Relaxed structures from a DFT study of an adlayer of atomic Ti on Si/Ti-terminated Ti5Si3(0001)

They can include metastable forms and reference structures, such as a clean host or a free molecule. Learned potentials proposed many of the starting structures, and made any amorphous part.

A slab (Si36Ti76, net moment 2.1 μB), relaxed in rev-vdW-DF2 with the first 48 atoms held:
112
Lattice="12.894 0 0 -6.447 11.1665 0 0 0 25" pbc="T T F"
Si 6.447 0.807 6
Si 2.525 1.458 6
Si 10.369 1.458 6
Ti 0 1.858 6
Ti 4.838 2.793 6
Ti 8.056 2.793 6
Si 0 4.529 6
Si 3.922 5.18 6
Si 8.972 5.18 6
Ti 6.447 5.58 6
Ti -1.609 6.515 6
Ti 1.609 6.515 6
Si 6.447 8.251 6
Si -2.525 8.902 6
Si 2.525 8.902 6
Ti 0 9.303 6
Ti -4.838 10.237 6
Ti 4.838 10.237 6
Ti 4.298 0 7.276
Ti 8.596 0 7.276
Ti -2.149 3.722 7.276
Ti 2.149 3.722 7.276
Ti -4.298 7.444 7.276
Ti 4.298 7.444 7.276
Ti 1.609 0.929 8.552
Ti 11.285 0.929 8.552
Ti 6.447 1.864 8.552
Si 3.922 2.264 8.552
Si 8.972 2.264 8.552
Si 0 2.915 8.552
Ti 4.838 4.651 8.552
Ti 8.056 4.651 8.552
Ti 0 5.586 8.552
Si -2.525 5.987 8.552
Si 2.525 5.987 8.552
Si 6.447 6.637 8.552
Ti -1.609 8.373 8.552
Ti 1.609 8.373 8.552
Ti 6.447 9.308 8.552
Si -3.922 9.709 8.552
Si 3.922 9.709 8.552
Si 0 10.36 8.552
Ti 4.298 0 9.829
Ti 8.596 0 9.829
Ti -2.149 3.722 9.829
Ti 2.149 3.722 9.829
Ti -4.298 7.444 9.829
Ti 4.298 7.444 9.829
Si 6.444 0.788 11.113
Si 2.523 1.464 11.114
Si 10.371 1.459 11.091
Ti -0.001 1.857 11.134
Ti 4.85 2.793 11.106
Ti 8.048 2.795 11.118
Si 0 4.526 11.12
Si 3.921 5.18 11.11
Si 8.98 5.187 11.117
Ti 6.449 5.579 11.096
Ti -1.602 6.516 11.093
Ti 1.617 6.512 11.135
Si 6.446 8.25 11.111
Si -2.524 8.9 11.092
Si 2.53 8.9 11.095
Ti 0.004 9.272 11.053
Ti -4.834 10.238 11.132
Ti 4.843 10.239 11.116
Ti 8.618 0.008 12.369
Ti 2.144 3.724 12.4
Ti 10.742 3.691 12.393
Ti -4.293 7.48 12.391
Ti 4.287 7.455 12.394
Ti -2.176 11.159 12.379
Si 0.003 10.368 13.54
Ti 6.453 1.845 13.642
Ti 4.866 4.644 13.638
Ti 7.996 4.607 13.597
Si -2.577 5.965 13.597
Si 6.464 6.672 13.615
Ti -1.569 8.326 13.639
Ti 1.621 8.365 13.636
Ti 6.454 9.379 13.616
Ti 1.616 0.921 13.682
Ti 11.265 0.927 13.661
Si 3.895 2.233 13.724
Ti -0.005 5.607 13.677
Si 3.867 9.685 13.743
Si 9.004 2.236 13.757
Si -0.034 2.987 13.812
Si 2.623 5.966 13.817
Si -3.841 9.653 13.823
Ti 4.451 0.028 15.029
Ti 2.167 3.677 15.048
Ti 2.027 11.164 14.994
Ti 10.594 3.826 15.074
Ti 8.569 7.353 15.057
Ti 4.484 7.525 15.092
Ti 0.008 1.475 15.948
Ti 5.128 2.976 15.927
Ti 1.267 6.641 15.929
Ti -0.016 9.108 15.851
Ti 7.902 3.004 15.964
Ti 6.341 5.506 15.976
Ti -1.63 6.522 15.977
Ti -5.037 10.247 16.005
Ti 4.954 10.325 15.985
Ti -0.052 4.287 16.343
Ti 3.761 5.315 16.346
Ti -2.632 9.034 16.332
Ti 10.189 1.491 16.422
Ti 2.588 8.967 16.419
Ti 2.725 1.442 16.506
Ti 6.543 0.726 16.709

A slab (Si36Ti76, net moment 4.1 μB), relaxed in rev-vdW-DF2 with the first 48 atoms held:
112
Lattice="12.894 0 0 -6.447 11.1665 0 0 0 25" pbc="T T F"
Si 6.447 0.807 6
Si 2.525 1.458 6
Si 10.369 1.458 6
Ti 0 1.858 6
Ti 4.838 2.793 6
Ti 8.056 2.793 6
Si 0 4.529 6
Si 3.922 5.18 6
Si 8.972 5.18 6
Ti 6.447 5.58 6
Ti -1.609 6.515 6
Ti 1.609 6.515 6
Si 6.447 8.251 6
Si -2.525 8.902 6
Si 2.525 8.902 6
Ti 0 9.303 6
Ti -4.838 10.237 6
Ti 4.838 10.237 6
Ti 4.298 0 7.276
Ti 8.596 0 7.276
Ti -2.149 3.722 7.276
Ti 2.149 3.722 7.276
Ti -4.298 7.444 7.276
Ti 4.298 7.444 7.276
Ti 1.609 0.929 8.552
Ti 11.285 0.929 8.552
Ti 6.447 1.864 8.552
Si 3.922 2.264 8.552
Si 8.972 2.264 8.552
Si 0 2.915 8.552
Ti 4.838 4.651 8.552
Ti 8.056 4.651 8.552
Ti 0 5.586 8.552
Si -2.525 5.987 8.552
Si 2.525 5.987 8.552
Si 6.447 6.637 8.552
Ti -1.609 8.373 8.552
Ti 1.609 8.373 8.552
Ti 6.447 9.308 8.552
Si -3.922 9.709 8.552
Si 3.922 9.709 8.552
Si 0 10.36 8.552
Ti 4.298 0 9.829
Ti 8.596 0 9.829
Ti -2.149 3.722 9.829
Ti 2.149 3.722 9.829
Ti -4.298 7.444 9.829
Ti 4.298 7.444 9.829
Si 6.451 0.803 11.095
Si 2.539 1.469 11.112
Si 10.368 1.459 11.109
Ti 0.006 1.847 11.103
Ti 4.865 2.804 11.055
Ti 8.063 2.788 11.135
Si -0.007 4.527 11.115
Si 3.925 5.179 11.092
Si 8.974 5.181 11.12
Ti 6.449 5.573 11.093
Ti -1.609 6.517 11.134
Ti 1.611 6.512 11.13
Si 6.445 8.24 11.116
Si -2.524 8.9 11.091
Si 2.526 8.903 11.11
Ti 0.001 9.297 11.115
Ti -4.843 10.243 11.116
Ti 4.84 10.236 11.095
Ti 8.581 0.005 12.393
Ti 2.143 3.75 12.379
Ti 10.74 3.726 12.401
Ti 4.269 7.422 12.391
Ti -4.272 7.461 12.393
Ti -2.145 11.144 12.368
Si 3.914 2.257 13.546
Ti 1.627 0.931 13.638
Ti 11.304 0.909 13.637
Ti 6.459 1.857 13.637
Ti 4.899 4.639 13.64
Si 6.44 6.694 13.598
Ti 1.551 8.332 13.614
Ti 6.455 9.383 13.595
Si 3.901 9.678 13.614
Si 0.013 2.953 13.717
Ti 8.035 4.647 13.676
Ti 0.011 5.585 13.68
Ti -1.618 8.392 13.661
Si -0.007 10.418 13.74
Si 9.037 2.191 13.819
Si 2.613 5.945 13.824
Si -2.603 5.981 13.813
Si -3.882 9.695 13.754
Ti 4.241 0.103 14.994
Ti 2.194 3.576 15.032
Ti -2.096 3.73 15.049
Ti 4.363 7.516 15.056
Ti 8.432 7.523 15.075
Ti 2.172 10.964 15.091
Ti -0.013 1.519 15.926
Ti 4.998 2.908 15.855
Ti 7.771 3.032 15.93
Ti 6.431 5.599 15.981
Ti -1.273 6.699 15.951
Ti 1.501 6.683 16.005
Ti -0.017 9.16 15.983
Ti -5.094 10.265 15.963
Ti 4.85 10.369 15.976
Ti 10.169 1.532 16.343
Ti 3.753 5.209 16.33
Ti 9.159 5.346 16.343
Ti 6.422 0.721 16.419
Ti -2.642 9.039 16.424
Ti 0.112 4.365 16.52
Ti 2.647 1.418 16.705

A slab (Si36Ti76, net moment 3.7 μB), relaxed in rev-vdW-DF2 with the first 48 atoms held:
112
Lattice="12.894 0 0 -6.447 11.1665 0 0 0 25" pbc="T T F"
Si 6.447 0.807 6
Si 2.525 1.458 6
Si 10.369 1.458 6
Ti 0 1.858 6
Ti 4.838 2.793 6
Ti 8.056 2.793 6
Si 0 4.529 6
Si 3.922 5.18 6
Si 8.972 5.18 6
Ti 6.447 5.58 6
Ti -1.609 6.515 6
Ti 1.609 6.515 6
Si 6.447 8.251 6
Si -2.525 8.902 6
Si 2.525 8.902 6
Ti 0 9.303 6
Ti -4.838 10.237 6
Ti 4.838 10.237 6
Ti 4.298 0 7.276
Ti 8.596 0 7.276
Ti -2.149 3.722 7.276
Ti 2.149 3.722 7.276
Ti -4.298 7.444 7.276
Ti 4.298 7.444 7.276
Ti 1.609 0.929 8.552
Ti 11.285 0.929 8.552
Ti 6.447 1.864 8.552
Si 3.922 2.264 8.552
Si 8.972 2.264 8.552
Si 0 2.915 8.552
Ti 4.838 4.651 8.552
Ti 8.056 4.651 8.552
Ti 0 5.586 8.552
Si -2.525 5.987 8.552
Si 2.525 5.987 8.552
Si 6.447 6.637 8.552
Ti -1.609 8.373 8.552
Ti 1.609 8.373 8.552
Ti 6.447 9.308 8.552
Si -3.922 9.709 8.552
Si 3.922 9.709 8.552
Si 0 10.36 8.552
Ti 4.298 0 9.829
Ti 8.596 0 9.829
Ti -2.149 3.722 9.829
Ti 2.149 3.722 9.829
Ti -4.298 7.444 9.829
Ti 4.298 7.444 9.829
Si 6.447 0.797 11.125
Si 2.52 1.455 11.104
Si 10.373 1.456 11.105
Ti 0 1.849 11.082
Ti 4.828 2.786 11.134
Ti 8.064 2.787 11.134
Si 0 4.518 11.112
Si 3.92 5.181 11.097
Si 8.973 5.181 11.096
Ti 6.447 5.548 11.058
Ti -1.606 6.515 11.113
Ti 1.604 6.515 11.113
Si 6.447 8.236 11.118
Si -2.523 8.91 11.102
Si 2.522 8.909 11.101
Ti 0 9.294 11.091
Ti -4.842 10.233 11.132
Ti 4.841 10.232 11.132
Ti 4.273 0.013 12.403
Ti 8.621 0.012 12.403
Ti 2.174 3.729 12.386
Ti 10.72 3.73 12.386
Ti -4.281 7.457 12.378
Ti 4.281 7.457 12.378
Ti 1.571 0.91 13.649
Ti 11.323 0.911 13.649
Ti 6.447 1.921 13.613
Si 0 2.956 13.573
Ti 4.832 4.625 13.639
Ti 8.062 4.625 13.639
Ti 0 5.65 13.584
Si 6.447 6.628 13.559
Si 0 10.379 13.595
Si -2.586 5.959 13.747
Si 2.585 5.958 13.746
Ti -1.605 8.358 13.654
Ti 1.604 8.357 13.654
Ti 6.447 9.271 13.665
Si 3.834 2.23 13.813
Si 9.059 2.23 13.812
Si -3.847 9.685 13.814
Si 3.846 9.686 13.816
Ti 4.431 7.414 15.012
Ti 8.462 7.415 15.013
Ti 4.47 0.022 15.101
Ti 8.424 0.023 15.101
Ti -1.989 3.792 15.069
Ti 1.988 3.792 15.069
Ti 6.446 5.334 15.875
Ti -1.434 6.622 15.944
Ti 1.431 6.623 15.943
Ti 0 9.096 15.948
Ti -0.001 1.834 15.973
Ti 5.033 2.88 15.972
Ti 7.86 2.88 15.971
Ti -5.098 10.444 15.959
Ti 5.096 10.445 15.96
Ti 2.677 1.591 16.325
Ti 10.217 1.592 16.327
Ti -2.757 8.938 16.349
Ti 2.757 8.937 16.35
Ti 3.816 5.234 16.426
Ti 9.077 5.234 16.427
Ti 6.445 8.122 16.71

A slab (Si36Ti77, net moment 5.4 μB), relaxed in rev-vdW-DF2 with the first 48 atoms held:
113
Lattice="12.894 0 0 -6.447 11.1665 0 0 0 25" pbc="T T F"
Si 6.447 0.807 6
Si 2.525 1.458 6
Si 10.369 1.458 6
Ti 0 1.858 6
Ti 4.838 2.793 6
Ti 8.056 2.793 6
Si 0 4.529 6
Si 3.922 5.18 6
Si 8.972 5.18 6
Ti 6.447 5.58 6
Ti -1.609 6.515 6
Ti 1.609 6.515 6
Si 6.447 8.251 6
Si -2.525 8.902 6
Si 2.525 8.902 6
Ti 0 9.303 6
Ti -4.838 10.237 6
Ti 4.838 10.237 6
Ti 4.298 0 7.276
Ti 8.596 0 7.276
Ti -2.149 3.722 7.276
Ti 2.149 3.722 7.276
Ti -4.298 7.444 7.276
Ti 4.298 7.444 7.276
Ti 1.609 0.929 8.552
Ti 11.285 0.929 8.552
Ti 6.447 1.864 8.552
Si 3.922 2.264 8.552
Si 8.972 2.264 8.552
Si 0 2.915 8.552
Ti 4.838 4.651 8.552
Ti 8.056 4.651 8.552
Ti 0 5.586 8.552
Si -2.525 5.987 8.552
Si 2.525 5.987 8.552
Si 6.447 6.637 8.552
Ti -1.609 8.373 8.552
Ti 1.609 8.373 8.552
Ti 6.447 9.308 8.552
Si -3.922 9.709 8.552
Si 3.922 9.709 8.552
Si 0 10.36 8.552
Ti 4.298 0 9.829
Ti 8.596 0 9.829
Ti -2.149 3.722 9.829
Ti 2.149 3.722 9.829
Ti -4.298 7.444 9.829
Ti 4.298 7.444 9.829
Si 6.444 0.792 11.117
Si 2.52 1.455 11.101
Si 10.377 1.457 11.1
Ti 0 1.86 11.142
Ti 4.843 2.796 11.129
Ti 8.053 2.792 11.118
Si -0.003 4.523 11.109
Si 3.908 5.184 11.118
Si 8.978 5.182 11.12
Ti 6.444 5.579 11.118
Ti -1.607 6.516 11.09
Ti 1.587 6.529 11.059
Si 6.45 8.258 11.099
Si -2.531 8.902 11.11
Si 2.535 8.908 11.095
Ti 0.002 9.276 11.059
Ti -4.836 10.237 11.141
Ti 4.848 10.243 11.11
Ti 4.267 0.013 12.389
Ti 8.621 0.015 12.375
Ti 2.145 3.688 12.389
Ti 10.746 3.688 12.398
Ti 4.324 7.458 12.375
Ti 8.566 7.462 12.398
Si 2.538 5.979 13.539
Si 0 10.375 13.539
Ti 6.457 1.865 13.636
Ti 7.981 4.608 13.592
Ti 4.844 4.66 13.636
Ti -0.014 5.632 13.644
Si -2.573 5.958 13.583
Ti -1.577 8.338 13.645
Ti 1.592 8.363 13.615
Ti 1.613 0.93 13.692
Ti 11.302 0.921 13.683
Ti 6.45 9.328 13.684
Si 3.847 9.665 13.736
Si 3.89 2.246 13.801
Si 9.024 2.228 13.779
Si -0.009 3.022 13.834
Si 6.441 6.702 13.78
Si -3.834 9.648 13.833
Ti 4.202 7.337 15.024
Ti 2.007 11.138 15.025
Ti 4.483 0.016 15.054
Ti 10.624 3.841 15.096
Ti 2.254 3.873 15.054
Ti 8.639 7.28 15.096
Ti 1.436 6.6 15.854
Ti -0.013 9.11 15.855
Ti 0 1.58 15.987
Ti 7.925 2.9 15.995
Ti 5.139 2.968 15.986
Ti 6.474 5.412 15.995
Ti -1.571 6.537 15.965
Ti 4.978 10.318 15.961
Ti -5.078 10.375 15.986
Ti 0.023 4.348 16.349
Ti 10.191 1.503 16.432
Ti 2.754 1.59 16.426
Ti 6.397 8.073 16.431
Ti -2.672 9.012 16.35
Ti 2.614 8.954 16.49
Ti 6.527 0.663 16.801
Ti 3.838 5.323 16.8

A slab (Si36Ti77, net moment 5.3 μB), relaxed in rev-vdW-DF2 with the first 48 atoms held:
113
Lattice="12.894 0 0 -6.447 11.1665 0 0 0 25" pbc="T T F"
Si 6.447 0.807 6
Si 2.525 1.458 6
Si 10.369 1.458 6
Ti 0 1.858 6
Ti 4.838 2.793 6
Ti 8.056 2.793 6
Si 0 4.529 6
Si 3.922 5.18 6
Si 8.972 5.18 6
Ti 6.447 5.58 6
Ti -1.609 6.515 6
Ti 1.609 6.515 6
Si 6.447 8.251 6
Si -2.525 8.902 6
Si 2.525 8.902 6
Ti 0 9.303 6
Ti -4.838 10.237 6
Ti 4.838 10.237 6
Ti 4.298 0 7.276
Ti 8.596 0 7.276
Ti -2.149 3.722 7.276
Ti 2.149 3.722 7.276
Ti -4.298 7.444 7.276
Ti 4.298 7.444 7.276
Ti 1.609 0.929 8.552
Ti 11.285 0.929 8.552
Ti 6.447 1.864 8.552
Si 3.922 2.264 8.552
Si 8.972 2.264 8.552
Si 0 2.915 8.552
Ti 4.838 4.651 8.552
Ti 8.056 4.651 8.552
Ti 0 5.586 8.552
Si -2.525 5.987 8.552
Si 2.525 5.987 8.552
Si 6.447 6.637 8.552
Ti -1.609 8.373 8.552
Ti 1.609 8.373 8.552
Ti 6.447 9.308 8.552
Si -3.922 9.709 8.552
Si 3.922 9.709 8.552
Si 0 10.36 8.552
Ti 4.298 0 9.829
Ti 8.596 0 9.829
Ti -2.149 3.722 9.829
Ti 2.149 3.722 9.829
Ti -4.298 7.444 9.829
Ti 4.298 7.444 9.829
Si 6.45 0.815 11.099
Si 2.534 1.463 11.094
Si 10.362 1.458 11.11
Ti 0 1.833 11.059
Ti 4.846 2.798 11.112
Ti 8.058 2.793 11.143
Si -0.003 4.515 11.117
Si 3.93 5.179 11.099
Si 8.966 5.177 11.1
Ti 6.448 5.582 11.142
Ti -1.605 6.518 11.13
Ti 1.606 6.514 11.119
Si 6.444 8.245 11.11
Si -2.539 8.907 11.117
Si 2.53 8.905 11.121
Ti -0.003 9.303 11.119
Ti 4.84 10.239 11.089
Ti -4.86 10.251 11.059
Ti 4.323 0.015 12.374
Ti 8.567 0.019 12.398
Ti 2.174 3.737 12.374
Ti 10.714 3.736 12.389
Ti 4.3 7.41 12.397
Ti 8.592 7.41 12.389
Si 0 2.928 13.537
Si -3.91 9.702 13.537
Ti 1.593 0.919 13.614
Ti 11.316 0.893 13.644
Ti 0.012 5.585 13.636
Ti 1.533 8.33 13.593
Ti -1.604 8.384 13.636
Ti 6.432 9.354 13.643
Si 3.874 9.681 13.584
Ti 6.451 1.885 13.681
Si 3.847 2.222 13.737
Ti 4.857 4.644 13.682
Ti 8.059 4.653 13.691
Si 9.06 2.205 13.834
Si -2.556 5.969 13.802
Si 2.578 5.951 13.78
Si 6.439 6.744 13.835
Si -0.005 10.425 13.78
Ti 2.005 3.695 15.023
Ti -2.245 11.057 15.023
Ti -1.961 3.739 15.054
Ti -4.19 7.599 15.053
Ti 4.179 7.564 15.095
Ti 2.193 11.005 15.095
Ti -0.01 1.668 15.857
Ti -5.009 10.324 15.856
Ti 4.983 2.877 15.96
Ti 7.816 2.933 15.988
Ti 6.447 5.301 15.988
Ti 1.482 6.624 15.997
Ti -1.303 6.692 15.982
Ti 0.029 9.139 15.997
Ti 4.878 10.261 15.964
Ti 10.224 1.568 16.347
Ti 6.47 8.07 16.348
Ti 6.396 0.629 16.432
Ti 3.741 5.224 16.432
Ti 9.206 5.316 16.423
Ti 2.616 1.511 16.483
Ti 0.084 4.388 16.803
Ti -2.606 9.044 16.802

A slab (Si36Ti77, net moment 3.1 μB), relaxed in rev-vdW-DF2 with the first 48 atoms held:
113
Lattice="12.894 0 0 -6.447 11.1665 0 0 0 25" pbc="T T F"
Si 6.447 0.807 6
Si 2.525 1.458 6
Si 10.369 1.458 6
Ti 0 1.858 6
Ti 4.838 2.793 6
Ti 8.056 2.793 6
Si 0 4.529 6
Si 3.922 5.18 6
Si 8.972 5.18 6
Ti 6.447 5.58 6
Ti -1.609 6.515 6
Ti 1.609 6.515 6
Si 6.447 8.251 6
Si -2.525 8.902 6
Si 2.525 8.902 6
Ti 0 9.303 6
Ti -4.838 10.237 6
Ti 4.838 10.237 6
Ti 4.298 0 7.276
Ti 8.596 0 7.276
Ti -2.149 3.722 7.276
Ti 2.149 3.722 7.276
Ti -4.298 7.444 7.276
Ti 4.298 7.444 7.276
Ti 1.609 0.929 8.552
Ti 11.285 0.929 8.552
Ti 6.447 1.864 8.552
Si 3.922 2.264 8.552
Si 8.972 2.264 8.552
Si 0 2.915 8.552
Ti 4.838 4.651 8.552
Ti 8.056 4.651 8.552
Ti 0 5.586 8.552
Si -2.525 5.987 8.552
Si 2.525 5.987 8.552
Si 6.447 6.637 8.552
Ti -1.609 8.373 8.552
Ti 1.609 8.373 8.552
Ti 6.447 9.308 8.552
Si -3.922 9.709 8.552
Si 3.922 9.709 8.552
Si 0 10.36 8.552
Ti 4.298 0 9.829
Ti 8.596 0 9.829
Ti -2.149 3.722 9.829
Ti 2.149 3.722 9.829
Ti -4.298 7.444 9.829
Ti 4.298 7.444 9.829
Si 6.448 0.806 11.101
Si 10.367 1.443 11.115
Si 2.537 1.48 11.114
Ti 0.003 1.841 11.116
Ti 4.867 2.816 11.061
Ti 8.063 2.787 11.109
Si -0.008 4.521 11.102
Si 3.93 5.2 11.097
Si 8.985 5.181 11.109
Ti 6.458 5.563 11.067
Ti -1.594 6.529 11.12
Si 6.43 8.222 11.132
Si -2.523 8.913 11.079
Si 2.525 8.876 11.095
Ti -0.006 9.305 11.09
Ti -4.849 10.248 11.108
Ti 4.814 10.211 11.136
Ti 1.603 6.497 11.164
Ti 10.75 3.708 12.384
Ti 2.142 3.775 12.393
Ti -4.25 7.481 12.359
Ti 2.131 11.126 12.378
Ti -2.158 11.158 12.367
Ti 4.239 7.408 12.546
Si 3.916 2.279 13.539
Si 6.522 6.647 13.501
Ti 1.399 8.344 13.487
Ti 6.503 9.45 13.538
Ti 1.645 0.93 13.634
Ti 11.3 0.899 13.637
Ti 6.456 1.89 13.628
Ti 8.054 4.578 13.63
Ti 4.854 4.665 13.639
Si 9.038 2.159 13.743
Ti -0.067 5.544 13.659
Ti -1.629 8.373 13.651
Si 3.919 9.654 13.733
Si 0.029 2.951 13.764
Si -2.641 5.959 13.751
Si -3.861 9.691 13.772
Si -0.047 10.454 13.751
Si 2.5 5.997 13.946
Ti 4.212 0.139 15.009
Ti 10.74 3.708 14.989
Ti 2.257 3.603 15.06
Ti 8.415 7.496 15.066
Ti 2.144 11.018 15.064
Ti 5.368 7.742 15.447
Ti 2.948 8.12 15.622
Ti -0.001 1.478 15.923
Ti 4.972 2.901 15.864
Ti 7.836 2.901 15.915
Ti 6.543 5.393 15.893
Ti -1.434 6.63 15.933
Ti 0.04 9.062 15.921
Ti -5.122 10.245 15.957
Ti 4.861 10.396 16.064
Ti 1.163 6.496 16.2
Ti 3.812 5.468 16.278
Ti 6.398 0.662 16.417
Ti 10.2 1.541 16.402
Ti -0.008 4.213 16.44
Ti 9.141 5.258 16.386
Ti -2.658 9.038 16.404
Ti 2.609 1.438 16.753
